Relaxed structures from a DFT study of the reaction GeH2(g) + H* → GeH3* (insertion in a surface bond) at a surface Ge atom next to Si on H-covered Si(001)-2×1

They can include metastable forms and reference structures, such as a clean host or a free molecule. Learned potentials proposed many of the starting structures, and made any amorphous part.

A slab (Ge2H50Si111), relaxed in r2SCAN+rVV10 with the first 64 atoms held:
163
Lattice="15.3748 0 0 0 15.3748 0 0 0 25" pbc="T T F"
H 1.922 0.789 6
H 5.766 0.789 6
H 9.609 0.789 6
H 13.453 0.789 6
H 1.922 3.055 6
H 5.766 3.055 6
H 9.609 3.055 6
H 13.453 3.055 6
H 1.922 4.633 6
H 5.766 4.633 6
H 9.609 4.633 6
H 13.453 4.633 6
H 1.922 6.899 6
H 5.766 6.899 6
H 9.609 6.899 6
H 13.453 6.899 6
H 1.922 8.476 6
H 5.766 8.476 6
H 9.609 8.476 6
H 13.453 8.476 6
H 1.922 10.742 6
H 5.766 10.742 6
H 9.609 10.742 6
H 13.453 10.742 6
H 1.922 12.32 6
H 5.766 12.32 6
H 9.609 12.32 6
H 13.453 12.32 6
H 1.922 14.586 6
H 5.766 14.586 6
H 9.609 14.586 6
H 13.453 14.586 6
Si 1.922 1.922 6.968
Si 5.766 1.922 6.968
Si 9.609 1.922 6.968
Si 13.453 1.922 6.968
Si 1.922 5.766 6.968
Si 5.766 5.766 6.968
Si 9.609 5.766 6.968
Si 13.453 5.766 6.968
Si 1.922 9.609 6.968
Si 5.766 9.609 6.968
Si 9.609 9.609 6.968
Si 13.453 9.609 6.968
Si 1.922 13.453 6.968
Si 5.766 13.453 6.968
Si 9.609 13.453 6.968
Si 13.453 13.453 6.968
Si 0 1.922 8.327
Si 3.844 1.922 8.327
Si 7.687 1.922 8.327
Si 11.531 1.922 8.327
Si 0 5.766 8.327
Si 3.844 5.766 8.327
Si 7.687 5.766 8.327
Si 11.531 5.766 8.327
Si 0 9.609 8.327
Si 3.844 9.609 8.327
Si 7.687 9.609 8.327
Si 11.531 9.609 8.327
Si 0 13.453 8.327
Si 3.844 13.453 8.327
Si 7.687 13.453 8.327
Si 11.531 13.453 8.327
Si 3.876 0 9.684
Si 7.653 0 9.685
Si 11.564 0 9.684
Si 15.342 0 9.685
Si 3.875 3.843 9.684
Si 7.653 3.844 9.686
Si 11.567 3.841 9.679
Si 15.344 3.844 9.684
Si 3.874 7.687 9.685
Si 7.653 7.687 9.685
Si 11.564 7.687 9.684
Si 15.343 7.687 9.686
Si 3.875 11.532 9.684
Si 7.653 11.53 9.686
Si 11.567 11.533 9.679
Si 15.344 11.531 9.684
Si 1.922 0 10.96
Si 9.609 0 10.958
Si 1.923 3.846 10.962
Si 9.615 3.837 10.951
Si 1.922 7.687 10.964
Si 9.609 7.687 10.957
Si 1.923 11.529 10.962
Si 9.615 11.537 10.951
Si 5.764 0 11.127
Si 13.453 0 11.126
Si 5.761 3.845 11.127
Si 13.453 3.841 11.122
Si 5.763 7.687 11.127
Si 13.452 7.687 11.126
Si 5.761 11.53 11.127
Si 13.453 11.534 11.122
Si 1.922 1.923 12.275
Si 9.609 1.921 12.275
Si 1.925 5.766 12.282
Si 9.616 5.758 12.264
Si 1.925 9.609 12.282
Si 9.616 9.616 12.265
Si 1.922 13.452 12.275
Si 9.609 13.453 12.275
Si 5.762 1.922 12.53
Si 13.454 1.922 12.527
Si 5.749 5.767 12.53
Si 13.453 5.761 12.522
Si 5.749 9.608 12.53
Si 13.453 9.614 12.522
Si 5.762 13.452 12.53
Si 13.454 13.453 12.527
Si 7.791 5.721 13.735
Si 7.791 9.654 13.736
Si 0.109 1.922 13.768
Si 3.732 1.924 13.772
Si 7.795 1.918 13.767
Si 11.422 1.921 13.767
Si 0.103 5.762 13.764
Si 3.729 5.772 13.791
Si 11.425 5.758 13.767
Si 0.103 9.613 13.764
Si 3.729 9.603 13.791
Si 11.425 9.617 13.767
Si 0.109 13.453 13.768
Si 3.732 13.451 13.772
Si 7.795 13.457 13.767
Si 11.422 13.454 13.767
Ge 8.411 7.687 14.918
Si 0.716 0 14.988
Si 3.124 0 14.989
Si 8.405 0 14.988
Si 10.813 0 14.988
Si 0.714 3.844 14.989
Si 3.123 3.844 14.998
Si 8.404 3.834 14.993
Si 10.812 3.84 14.991
Si 0.69 7.687 14.982
Si 3.094 7.687 15.004
Si 10.864 7.687 14.994
Si 0.714 11.531 14.989
Si 3.123 11.531 14.998
Si 8.404 11.541 14.993
Si 10.812 11.535 14.991
H 5.909 6.54 15.947
H 5.912 8.835 15.945
H 0.179 0 16.381
H 3.658 0 16.384
H 7.869 0 16.381
H 11.349 0 16.381
H 0.173 3.843 16.381
H 3.655 3.838 16.392
H 11.349 3.842 16.384
H 7.857 3.854 16.381
H 0.142 7.687 16.371
H 3.56 7.688 16.428
H 11.368 7.688 16.397
H 0.173 11.531 16.381
H 3.654 11.538 16.393
H 7.857 11.52 16.381
H 11.349 11.533 16.384
H 7.957 7.683 16.532
Ge 6.238 7.688 16.99

A slab (Ge2H50Si111), relaxed in r2SCAN+rVV10 with the first 64 atoms held:
163
Lattice="15.3748 0 0 0 15.3748 0 0 0 25" pbc="T T F"
H 1.922 0.789 6
H 5.766 0.789 6
H 9.609 0.789 6
H 13.453 0.789 6
H 1.922 3.055 6
H 5.766 3.055 6
H 9.609 3.055 6
H 13.453 3.055 6
H 1.922 4.633 6
H 5.766 4.633 6
H 9.609 4.633 6
H 13.453 4.633 6
H 1.922 6.899 6
H 5.766 6.899 6
H 9.609 6.899 6
H 13.453 6.899 6
H 1.922 8.476 6
H 5.766 8.476 6
H 9.609 8.476 6
H 13.453 8.476 6
H 1.922 10.742 6
H 5.766 10.742 6
H 9.609 10.742 6
H 13.453 10.742 6
H 1.922 12.32 6
H 5.766 12.32 6
H 9.609 12.32 6
H 13.453 12.32 6
H 1.922 14.586 6
H 5.766 14.586 6
H 9.609 14.586 6
H 13.453 14.586 6
Si 1.922 1.922 6.968
Si 5.766 1.922 6.968
Si 9.609 1.922 6.968
Si 13.453 1.922 6.968
Si 1.922 5.766 6.968
Si 5.766 5.766 6.968
Si 9.609 5.766 6.968
Si 13.453 5.766 6.968
Si 1.922 9.609 6.968
Si 5.766 9.609 6.968
Si 9.609 9.609 6.968
Si 13.453 9.609 6.968
Si 1.922 13.453 6.968
Si 5.766 13.453 6.968
Si 9.609 13.453 6.968
Si 13.453 13.453 6.968
Si 0 1.922 8.327
Si 3.844 1.922 8.327
Si 7.687 1.922 8.327
Si 11.531 1.922 8.327
Si 0 5.766 8.327
Si 3.844 5.766 8.327
Si 7.687 5.766 8.327
Si 11.531 5.766 8.327
Si 0 9.609 8.327
Si 3.844 9.609 8.327
Si 7.687 9.609 8.327
Si 11.531 9.609 8.327
Si 0 13.453 8.327
Si 3.844 13.453 8.327
Si 7.687 13.453 8.327
Si 11.531 13.453 8.327
Si 3.875 0 9.683
Si 7.654 0 9.684
Si 11.566 0 9.682
Si 15.342 0 9.684
Si 3.874 3.843 9.682
Si 7.655 3.844 9.684
Si 11.566 3.843 9.683
Si 15.343 3.843 9.683
Si 3.875 7.688 9.685
Si 7.654 7.688 9.685
Si 11.562 7.688 9.686
Si 15.341 7.688 9.685
Si 3.876 11.531 9.684
Si 7.656 11.53 9.685
Si 11.567 11.531 9.682
Si 15.343 11.531 9.685
Si 1.921 -0.001 10.959
Si 9.611 0.002 10.954
Si 1.921 3.843 10.959
Si 9.612 3.843 10.957
Si 1.921 7.688 10.96
Si 9.606 7.692 10.962
Si 1.922 11.53 10.96
Si 9.614 11.534 10.956
Si 5.764 0 11.123
Si 13.453 -0.001 11.127
Si 5.762 3.839 11.121
Si 13.455 3.841 11.123
Si 5.765 7.688 11.126
Si 13.451 7.688 11.129
Si 5.764 11.532 11.125
Si 13.454 11.531 11.126
Si 1.921 1.921 12.274
Si 9.61 1.921 12.273
Si 1.921 5.765 12.274
Si 9.614 5.767 12.274
Si 1.923 9.609 12.279
Si 9.607 9.614 12.28
Si 1.922 13.452 12.275
Si 9.613 13.456 12.269
Si 5.763 1.92 12.526
Si 13.453 1.921 12.528
Si 5.753 5.761 12.52
Si 13.457 5.761 12.524
Si 5.755 9.61 12.529
Si 13.451 9.612 12.531
Si 5.763 13.454 12.525
Si 13.452 13.452 12.53
Si 7.786 5.73 13.745
Si 0.109 1.921 13.768
Si 3.733 1.921 13.768
Si 7.795 1.915 13.764
Si 11.421 1.919 13.767
Si 0.109 5.764 13.768
Si 3.731 5.766 13.771
Si 11.43 5.757 13.768
Si 0.109 9.609 13.77
Si 3.731 9.608 13.778
Si 11.421 9.617 13.777
Si 7.783 9.655 13.762
Si 0.109 13.452 13.768
Si 3.734 13.452 13.769
Si 7.798 13.46 13.753
Si 11.42 13.451 13.769
Si 0.718 -0.001 14.988
Si 3.126 -0.001 14.988
Si 10.812 -0.001 14.987
Si 0.717 3.842 14.987
Si 3.126 3.842 14.989
Si 8.403 3.832 14.986
Si 10.812 3.839 14.989
Si 0.716 7.686 14.988
Si 3.125 7.685 14.996
Ge 8.419 7.693 14.972
Si 10.863 7.68 14.996
Si 0.718 11.531 14.99
Si 3.127 11.532 14.993
Si 10.803 11.537 15
Si 8.395 11.556 14.997
Si 8.404 15.372 14.983
H 0.182 0 16.382
H 3.661 0.001 16.382
H 11.346 0.001 16.381
H 0.181 3.843 16.381
H 3.661 3.842 16.382
H 7.861 3.848 16.376
H 11.345 3.841 16.383
H 0.176 7.684 16.38
H 3.655 7.68 16.391
H 11.368 7.676 16.399
H 0.18 11.533 16.383
H 3.662 11.535 16.387
H 11.342 11.54 16.392
H 7.834 11.586 16.377
H 7.864 15.368 16.375
H 7.874 7.103 16.522
H 6.377 8.969 16.631
H 8.603 9.25 17.244
Ge 7.407 8.29 17.615

A slab (Ge2H50Si111), relaxed in r2SCAN+rVV10 with the first 64 atoms held:
163
Lattice="15.3748 0 0 0 15.3748 0 0 0 25" pbc="T T F"
H 1.922 0.789 6
H 5.766 0.789 6
H 9.609 0.789 6
H 13.453 0.789 6
H 1.922 3.055 6
H 5.766 3.055 6
H 9.609 3.055 6
H 13.453 3.055 6
H 1.922 4.633 6
H 5.766 4.633 6
H 9.609 4.633 6
H 13.453 4.633 6
H 1.922 6.899 6
H 5.766 6.899 6
H 9.609 6.899 6
H 13.453 6.899 6
H 1.922 8.476 6
H 5.766 8.476 6
H 9.609 8.476 6
H 13.453 8.476 6
H 1.922 10.742 6
H 5.766 10.742 6
H 9.609 10.742 6
H 13.453 10.742 6
H 1.922 12.32 6
H 5.766 12.32 6
H 9.609 12.32 6
H 13.453 12.32 6
H 1.922 14.586 6
H 5.766 14.586 6
H 9.609 14.586 6
H 13.453 14.586 6
Si 1.922 1.922 6.968
Si 5.766 1.922 6.968
Si 9.609 1.922 6.968
Si 13.453 1.922 6.968
Si 1.922 5.766 6.968
Si 5.766 5.766 6.968
Si 9.609 5.766 6.968
Si 13.453 5.766 6.968
Si 1.922 9.609 6.968
Si 5.766 9.609 6.968
Si 9.609 9.609 6.968
Si 13.453 9.609 6.968
Si 1.922 13.453 6.968
Si 5.766 13.453 6.968
Si 9.609 13.453 6.968
Si 13.453 13.453 6.968
Si 0 1.922 8.327
Si 3.844 1.922 8.327
Si 7.687 1.922 8.327
Si 11.531 1.922 8.327
Si 0 5.766 8.327
Si 3.844 5.766 8.327
Si 7.687 5.766 8.327
Si 11.531 5.766 8.327
Si 0 9.609 8.327
Si 3.844 9.609 8.327
Si 7.687 9.609 8.327
Si 11.531 9.609 8.327
Si 0 13.453 8.327
Si 3.844 13.453 8.327
Si 7.687 13.453 8.327
Si 11.531 13.453 8.327
Si 3.875 0.001 9.683
Si 7.655 0 9.684
Si 11.566 0.001 9.682
Si 15.342 0 9.685
Si 3.876 3.843 9.682
Si 7.655 3.844 9.684
Si 11.567 3.843 9.682
Si 15.345 3.842 9.681
Si 3.876 7.688 9.685
Si 7.654 7.688 9.685
Si 11.561 7.689 9.688
Si 15.34 7.688 9.685
Si 3.874 11.531 9.683
Si 7.656 11.53 9.685
Si 11.564 11.53 9.684
Si 15.341 11.531 9.684
Si 1.922 -0.001 10.958
Si 9.612 0.002 10.954
Si 1.923 3.843 10.958
Si 9.612 3.842 10.955
Si 1.921 7.688 10.959
Si 9.605 7.692 10.966
Si 1.921 11.531 10.959
Si 9.611 11.531 10.961
Si 5.764 0.002 11.123
Si 5.764 3.841 11.123
Si 13.458 3.838 11.12
Si 5.766 7.688 11.127
Si 13.451 7.689 11.129
Si 5.763 11.534 11.123
Si 13.453 11.531 11.127
Si 13.453 15.372 11.127
Si 1.923 1.921 12.274
Si 9.611 1.922 12.273
Si 1.924 5.765 12.274
Si 9.616 5.764 12.272
Si 1.919 9.609 12.275
Si 9.603 9.614 12.291
Si 1.922 13.452 12.275
Si 9.614 13.456 12.269
Si 5.765 1.922 12.527
Si 13.454 1.92 12.527
Si 5.758 5.762 12.524
Si 13.463 5.757 12.517
Si 5.753 9.613 12.526
Si 13.449 9.613 12.532
Si 5.763 13.456 12.523
Si 13.451 13.451 12.531
Si 7.793 5.728 13.75
Si 0.11 1.921 13.768
Si 3.734 1.921 13.768
Si 7.798 1.919 13.766
Si 11.423 1.917 13.767
Si 11.438 5.747 13.757
Si 0.112 5.764 13.767
Si 3.733 5.765 13.771
Si 0.107 9.61 13.77
Si 3.728 9.609 13.771
Si 11.421 9.617 13.784
Si 7.775 9.662 13.772
Si 11.419 13.446 13.773
Si 0.109 13.452 13.768
Si 3.734 13.452 13.768
Si 7.798 13.463 13.751
Si 0.718 -0.001 14.988
Si 3.126 -0.001 14.988
Si 8.404 -0.001 14.982
Si 0.718 3.842 14.988
Si 3.127 3.842 14.989
Si 8.409 3.832 14.992
Si 10.817 3.837 14.989
Si 0.716 7.686 14.988
Si 3.126 7.687 14.992
Ge 8.448 7.702 14.978
Si 10.886 7.666 14.99
Si 0.718 11.531 14.99
Si 3.127 11.532 14.991
Si 10.8 11.535 15.01
Si 8.392 11.566 15.005
Si 10.812 15.372 14.987
H 0.182 0 16.381
H 3.662 0 16.381
H 11.346 0.001 16.381
H 0.181 3.843 16.381
H 3.662 3.842 16.382
H 7.868 3.847 16.383
H 11.354 3.844 16.381
H 7.693 7.316 16.394
H 0.178 7.683 16.38
H 3.661 7.687 16.385
H 11.39 7.651 16.392
H 0.181 11.532 16.383
H 3.665 11.531 16.383
H 11.341 11.543 16.401
H 7.825 11.612 16.381
H 7.863 15.368 16.374
Ge 8.273 8.653 17.513
H 6.711 8.725 17.687
H 8.489 7.341 18.357
